Relaxed structures: Fm-3m Ir(111) on Fddd TiSi2(111)

7 cells of Ir(111) on 2 of TiSi2(111), with [1-21] along [1-10]; the film is strained by +1.3% and −0.3% in the plane and −0.1% along its normal. The learned potential PET-MAD placed the film on the substrate, for up to three pairs of terminations. DFT then relaxed up to 6 Å on each side of the interface, with the rest of the substrate held and the rest of the film rigid, and the same atoms of each slab alone.

The interface (Ir42Si32Ti16), relaxed in r2SCAN+rVV10:
90
Lattice="4.7565 0 0 -2.3574 9.4581 0 0 0 40.32" pbc="T T F"
Si 3.594 3.969 6.946
Si 0.037 8.698 6.946
Si 0.135 2.034 7.524
Si 1.334 6.763 7.524
Ti 1.262 4.309 7.869
Ti 2.461 9.039 7.869
Ti 2.436 1.538 8.669
Ti -1.121 6.267 8.669
Si 3.681 3.755 9.28
Si 0.124 8.484 9.28
Si 0.089 0.939 10.011
Si 1.288 5.668 10.011
Si 1.218 3.168 10.283
Si 2.418 7.897 10.283
Si 2.374 0.414 11.257
Si -1.183 5.144 11.257
Ti 3.631 2.582 11.567
Ti 0.074 7.311 11.567
Ti 1.241 4.511 12.474
Ti 2.441 9.24 12.474
Si 1.262 1.989 12.798
Si 2.461 6.718 12.798
Si 3.64 3.903 13.727
Si 0.083 8.632 13.727
Si 3.578 1.402 14.008
Si 0.021 6.131 14.008
Si 1.2 3.315 14.937
Si 2.399 8.044 14.937
Ti 1.22 0.793 15.261
Ti 2.42 5.522 15.261
Ti 3.591 2.726 16.18
Ti 0.003 7.447 16.193
Si 3.625 0.167 16.48
Si 0.063 4.931 16.505
Si 1.265 2.089 17.409
Si 2.384 6.865 17.436
Si 2.346 4.385 17.714
Si -1.196 9.075 17.746
Si 3.573 1.542 18.483
Si -0.129 6.285 18.636
Ti 0.065 3.672 18.906
Ti 1.206 8.474 19.021
Ti 1.295 0.985 19.924
Ti 2.092 5.793 19.958
Si 2.361 3.299 20.321
Si -1.106 7.875 20.254
Si 3.731 0.963 20.701
Si -0.38 4.988 20.813
Ir 0.258 8.786 22.078
Ir 2.604 2.038 22.396
Ir 0.288 3.354 22.41
Ir 2.63 4.737 22.422
Ir 2.672 7.417 22.375
Ir 0.309 0.664 22.521
Ir 0.392 6.194 22.525
Ir -0.509 7.47 24.65
Ir 1.879 8.782 24.65
Ir 1.89 0.68 24.68
Ir 4.242 2.038 24.665
Ir 1.865 3.393 24.666
Ir -0.494 4.745 24.66
Ir 1.907 6.091 24.686
Ir 3.456 0.687 26.86
Ir 1.066 2.034 26.852
Ir 3.446 3.395 26.854
Ir 1.076 4.745 26.863
Ir -1.289 6.1 26.855
Ir 1.074 7.446 26.855
Ir -1.3 8.803 26.863
Ir 0.269 0.694 29.068
Ir 2.65 2.045 29.068
Ir 0.275 3.396 29.068
Ir 2.656 4.747 29.068
Ir 0.281 6.099 29.068
Ir 2.662 7.45 29.068
Ir 0.287 8.801 29.068
Ir 1.849 0.694 31.263
Ir 4.23 2.045 31.263
Ir 1.855 3.396 31.263
Ir -0.52 4.747 31.263
Ir 1.861 6.099 31.263
Ir -0.514 7.45 31.263
Ir 1.867 8.801 31.263
Ir 3.424 0.692 33.417
Ir 1.049 2.044 33.417
Ir 3.43 3.395 33.417
Ir 1.055 4.746 33.417
Ir -1.32 6.097 33.417
Ir 1.061 7.448 33.417
Ir -1.314 8.8 33.417

The strained slab of Fm-3m Ir(111) alone (Ir42), relaxed in r2SCAN+rVV10:
42
Lattice="4.7565 0 0 -2.3574 9.4581 0 0 0 24" pbc="T T F"
Ir 0.271 0.69 6.543
Ir 2.652 2.041 6.543
Ir 0.277 3.392 6.543
Ir 2.658 4.743 6.543
Ir 0.283 6.094 6.543
Ir 2.664 7.446 6.543
Ir 0.289 8.797 6.543
Ir 1.843 0.7 8.703
Ir 4.224 2.051 8.703
Ir 1.849 3.402 8.703
Ir -0.526 4.753 8.703
Ir 1.855 6.104 8.703
Ir -0.52 7.456 8.703
Ir 1.861 8.807 8.703
Ir 3.42 0.7 10.9
Ir 1.045 2.051 10.9
Ir 3.426 3.402 10.9
Ir 1.051 4.753 10.9
Ir -1.324 6.104 10.9
Ir 1.057 7.455 10.9
Ir -1.318 8.806 10.9
Ir 0.249 0.701 13.117
Ir 2.631 2.052 13.117
Ir 0.255 3.403 13.117
Ir 2.637 4.754 13.117
Ir 0.261 6.105 13.117
Ir 2.643 7.456 13.117
Ir 0.267 8.807 13.117
Ir 1.83 0.701 15.312
Ir 4.211 2.052 15.312
Ir 1.836 3.403 15.312
Ir -0.54 4.754 15.312
Ir 1.842 6.105 15.312
Ir -0.534 7.456 15.312
Ir 1.847 8.807 15.312
Ir 3.405 0.699 17.466
Ir 1.03 2.05 17.466
Ir 3.411 3.401 17.466
Ir 1.036 4.753 17.466
Ir -1.34 6.104 17.466
Ir 1.042 7.455 17.466
Ir -1.334 8.806 17.466
